Relaxed structures: P63mc InN(10-10) on F-43m BN(110)

3 cells of InN(10-10) on 7 of BN(110), with [1-210] along [001]; the film is strained by +4.1% and +2.0% in the plane and −2.4% along its normal. The learned potential PET-MAD placed the film on the substrate, for up to three pairs of terminations. DFT then relaxed up to 6 Å on each side of the interface, with the rest of the substrate held and the rest of the film rigid, and the same atoms of each slab alone.

The interface (77 B, 48 In and 125 N atoms), relaxed in r2SCAN+rVV10:
250
Lattice="0 3.6106 0 -17.8714 0 0 0 0 50.4" pbc="T T F"
N -16.595 2.765 7.082
N -14.042 2.765 7.082
N -11.489 2.765 7.082
N -8.936 2.765 7.082
N -6.383 2.765 7.082
N -3.83 2.765 7.082
N -1.277 2.765 7.082
B -15.319 3.421 7.301
B -12.766 3.421 7.301
B -10.213 3.421 7.301
B -7.66 3.421 7.301
B -5.107 3.421 7.301
B -2.554 3.421 7.301
B -0.001 3.421 7.301
N -15.319 0.923 8.323
N -12.766 0.923 8.323
N -10.213 0.923 8.323
N -7.66 0.923 8.323
N -5.106 0.923 8.323
N -2.553 0.923 8.323
N 0 0.923 8.323
B -16.596 1.801 8.305
B -14.042 1.801 8.305
B -11.489 1.801 8.305
B -8.936 1.801 8.305
B -6.383 1.801 8.305
B -3.83 1.801 8.305
B -1.277 1.801 8.305
N -16.595 2.706 9.63
N -14.042 2.706 9.63
N -11.489 2.706 9.63
N -8.936 2.706 9.63
N -6.383 2.706 9.63
N -3.83 2.706 9.63
N -1.277 2.706 9.63
B -15.318 3.607 9.646
B -12.765 3.607 9.646
B -10.212 3.607 9.646
B -7.659 3.607 9.646
B -5.106 3.607 9.646
B -2.553 3.607 9.646
B 0 3.607 9.646
N -15.318 0.903 10.898
N -12.765 0.903 10.898
N -10.212 0.903 10.898
N -7.659 0.903 10.898
N -5.106 0.903 10.898
N -2.553 0.903 10.898
N 0 0.903 10.898
B -16.595 1.805 10.898
B -14.042 1.805 10.898
B -11.489 1.805 10.898
B -8.936 1.805 10.898
B -6.383 1.805 10.898
B -3.83 1.805 10.898
B -1.276 1.805 10.898
B -15.318 0 12.175
B -12.765 0 12.175
B -10.212 0 12.175
B -7.659 0 12.175
B -5.106 0 12.175
B -2.553 0 12.175
B 0 0 12.175
N -16.595 2.708 12.175
N -14.042 2.708 12.175
N -11.489 2.708 12.175
N -8.936 2.708 12.175
N -6.383 2.708 12.175
N -3.83 2.708 12.175
N -1.276 2.708 12.175
N -15.318 0.903 13.451
N -12.765 0.903 13.451
N -10.212 0.903 13.451
N -7.659 0.903 13.451
N -5.106 0.903 13.451
N -2.553 0.903 13.451
N 0 0.903 13.451
B -16.595 1.805 13.451
B -14.042 1.805 13.451
B -11.489 1.805 13.451
B -8.936 1.805 13.451
B -6.383 1.805 13.451
B -3.83 1.805 13.451
B -1.276 1.805 13.451
B -15.318 0 14.728
B -12.765 0 14.728
B -10.212 0 14.728
B -7.659 0 14.728
B -5.106 0 14.728
B -2.553 0 14.728
B 0 0 14.728
N -16.595 2.708 14.728
N -14.042 2.708 14.728
N -11.489 2.708 14.728
N -8.936 2.708 14.728
N -6.383 2.708 14.728
N -3.83 2.708 14.728
N -1.276 2.708 14.728
N -15.318 0.903 16.004
N -12.765 0.903 16.004
N -10.212 0.903 16.004
N -7.659 0.903 16.004
N -5.106 0.903 16.004
N -2.553 0.903 16.004
N 0 0.903 16.004
B -16.595 1.805 16.004
B -14.042 1.805 16.004
B -11.489 1.805 16.004
B -8.936 1.805 16.004
B -6.383 1.805 16.004
B -3.83 1.805 16.004
B -1.276 1.805 16.004
N -16.593 2.694 17.239
B -15.312 3.589 17.231
B -0.006 3.587 17.221
B -12.771 0 17.307
B -7.658 0.007 17.317
B -2.551 0.003 17.295
N -14.046 2.7 17.267
N -11.5 2.704 17.295
N -8.936 2.708 17.292
N -6.378 2.71 17.286
N -3.819 2.707 17.288
N -1.272 2.704 17.255
B -10.215 3.598 17.271
B -5.096 3.6 17.264
N -17.864 0.903 18.514
N -15.339 0.899 18.529
B -16.599 1.765 18.505
N -12.796 0.912 18.616
N -10.232 0.909 18.596
N -7.649 0.927 18.624
N -5.075 0.918 18.581
N -2.519 0.923 18.596
B -14.052 1.785 18.575
B -11.531 1.799 18.608
B -8.921 1.806 18.626
B -6.381 1.807 18.596
B -3.773 1.814 18.62
B -1.278 1.799 18.557
B -17.863 3.387 19.476
B -15.36 3.404 19.517
B -10.225 3.4 19.602
B -5.039 3.401 19.574
N -16.611 2.712 19.735
N -14.146 2.722 19.773
N -6.312 2.731 19.848
N -1.199 2.724 19.759
N -8.966 2.758 19.847
B -2.429 0.007 19.937
N -11.518 2.73 19.886
N -3.772 2.776 19.87
B -7.665 0.004 19.962
B -12.919 3.589 19.97
N -13.213 0.598 21.411
N -7.654 0.651 21.411
N -2.104 0.68 21.408
In -17.81 1.159 21.749
In -5.661 1.295 21.715
In -11.294 1.337 21.783
In -14.354 2.489 22.201
In -8.452 2.534 22.385
In -2.781 2.53 22.432
N -16.733 2.869 22.51
N -4.871 3.018 22.654
N -10.517 3.073 22.703
N -13.758 2.639 24.377
N -1.819 2.636 24.447
N -7.782 2.639 24.505
In -17.463 2.743 24.556
In -11.545 2.81 24.582
In -5.606 2.786 24.646
In -14.5 0.856 25.417
In -2.583 0.85 25.454
N -16.71 0.93 25.493
In -8.578 0.853 25.456
N -10.784 0.994 25.509
N -4.781 0.972 25.52
In -17.516 0.899 27.501
N -13.772 0.902 27.514
In -11.559 0.899 27.501
N -7.815 0.902 27.514
In -5.602 0.899 27.501
N -1.858 0.902 27.514
N -16.751 2.707 28.461
In -14.537 2.706 28.474
N -10.794 2.707 28.461
In -8.58 2.706 28.474
N -4.837 2.707 28.461
In -2.623 2.706 28.474
In -17.516 2.705 30.494
N -13.772 2.708 30.507
In -11.559 2.705 30.494
N -7.815 2.708 30.507
In -5.602 2.705 30.494
N -1.858 2.708 30.507
N -16.751 0.902 31.454
In -14.537 0.901 31.467
N -10.794 0.902 31.454
In -8.58 0.901 31.467
N -4.837 0.902 31.454
In -2.623 0.901 31.467
In -17.516 0.899 33.487
N -13.772 0.902 33.499
In -11.559 0.899 33.487
N -7.815 0.902 33.499
In -5.602 0.899 33.487
N -1.858 0.902 33.499
N -16.751 2.707 34.446
N -10.794 2.707 34.446
N -4.837 2.707 34.446
In -14.537 2.706 34.46
In -8.58 2.706 34.46
In -2.623 2.706 34.46
In -17.516 2.705 36.479
N -13.772 2.708 36.492
In -11.559 2.705 36.479
N -7.815 2.708 36.492
In -5.602 2.705 36.479
N -1.858 2.708 36.492
N -16.751 0.902 37.439
N -10.794 0.902 37.439
N -4.837 0.902 37.439
In -14.537 0.901 37.453
In -8.58 0.901 37.453
In -2.623 0.901 37.453
In -17.496 0.899 39.484
N -13.761 0.901 39.492
In -11.539 0.899 39.484
N -7.804 0.901 39.492
In -5.582 0.899 39.484
N -1.847 0.901 39.492
N -16.749 2.704 40.424
In -14.554 2.706 40.38
N -10.792 2.704 40.424
In -8.597 2.706 40.38
N -4.835 2.704 40.424
In -2.639 2.706 40.38
In -17.485 2.703 42.539
N -13.737 2.705 42.49
In -11.528 2.703 42.539
N -7.78 2.705 42.49
In -5.571 2.703 42.539
N -1.823 2.705 42.49
In -14.697 0.9 43.116
In -8.74 0.9 43.116
In -2.783 0.9 43.116
N -16.727 0.898 43.342
N -10.77 0.898 43.342
N -4.813 0.898 43.342

The strained slab of P63mc InN(10-10) alone (48 In and 48 N atoms), relaxed in r2SCAN+rVV10:
96
Lattice="0 3.6106 0 -17.8714 0 0 0 0 35.84" pbc="T T F"
N -13.738 0.816 7.05
N -1.824 0.816 7.05
N -7.781 0.816 7.05
In -17.66 0.816 7.274
In -11.703 0.816 7.274
In -5.746 0.816 7.274
N -16.697 2.621 7.914
In -14.494 2.621 7.854
N -10.741 2.621 7.914
In -8.537 2.621 7.854
N -4.783 2.622 7.915
In -2.579 2.621 7.854
In -17.508 2.622 10.011
N -13.744 2.622 9.971
In -11.551 2.622 10.011
N -7.787 2.622 9.971
In -5.594 2.622 10.011
N -1.83 2.622 9.971
N -16.71 0.817 10.909
In -14.491 0.817 10.908
N -10.753 0.817 10.909
In -8.534 0.817 10.907
N -4.796 0.817 10.909
In -2.577 0.817 10.907
In -17.489 0.817 12.945
In -11.532 0.817 12.945
In -5.575 0.817 12.945
N -13.745 0.82 12.958
N -7.788 0.82 12.958
N -1.831 0.82 12.958
N -16.724 2.624 13.905
In -14.511 2.623 13.918
N -10.767 2.624 13.905
In -8.553 2.623 13.918
N -4.81 2.624 13.905
In -2.596 2.623 13.918
In -17.489 2.622 15.938
In -11.532 2.622 15.938
In -5.575 2.622 15.938
N -13.745 2.625 15.95
N -7.788 2.625 15.95
N -1.831 2.625 15.95
N -16.724 0.819 16.898
In -14.511 0.818 16.911
N -10.767 0.819 16.898
In -8.553 0.818 16.911
N -4.81 0.819 16.898
In -2.596 0.818 16.911
In -17.489 0.817 18.931
N -13.745 0.82 18.943
In -11.532 0.817 18.931
N -7.788 0.82 18.943
In -5.575 0.817 18.931
N -1.831 0.82 18.943
N -16.724 2.624 19.89
In -14.511 2.623 19.904
N -10.767 2.624 19.89
In -8.553 2.623 19.904
N -4.81 2.624 19.89
In -2.596 2.623 19.904
In -17.489 2.622 21.923
N -13.745 2.625 21.936
In -11.532 2.622 21.923
N -7.788 2.625 21.936
In -5.575 2.622 21.923
N -1.831 2.625 21.936
N -16.724 0.819 22.883
In -14.511 0.818 22.896
N -10.767 0.819 22.883
In -8.553 0.818 22.896
N -4.81 0.819 22.883
In -2.596 0.818 22.896
In -17.47 0.816 24.928
N -13.735 0.818 24.936
In -11.512 0.816 24.928
N -7.778 0.818 24.936
In -5.555 0.816 24.928
N -1.82 0.818 24.936
In -14.527 2.623 25.824
In -8.57 2.623 25.824
In -2.613 2.623 25.824
N -16.722 2.622 25.868
N -10.765 2.622 25.868
N -4.808 2.622 25.868
N -13.71 2.622 27.934
N -7.753 2.622 27.934
N -1.796 2.622 27.934
In -17.458 2.62 27.983
In -11.501 2.62 27.983
In -5.544 2.62 27.983
In -14.67 0.817 28.56
In -8.713 0.817 28.56
In -2.756 0.817 28.56
N -16.7 0.815 28.786
N -10.743 0.815 28.786
N -4.786 0.815 28.786
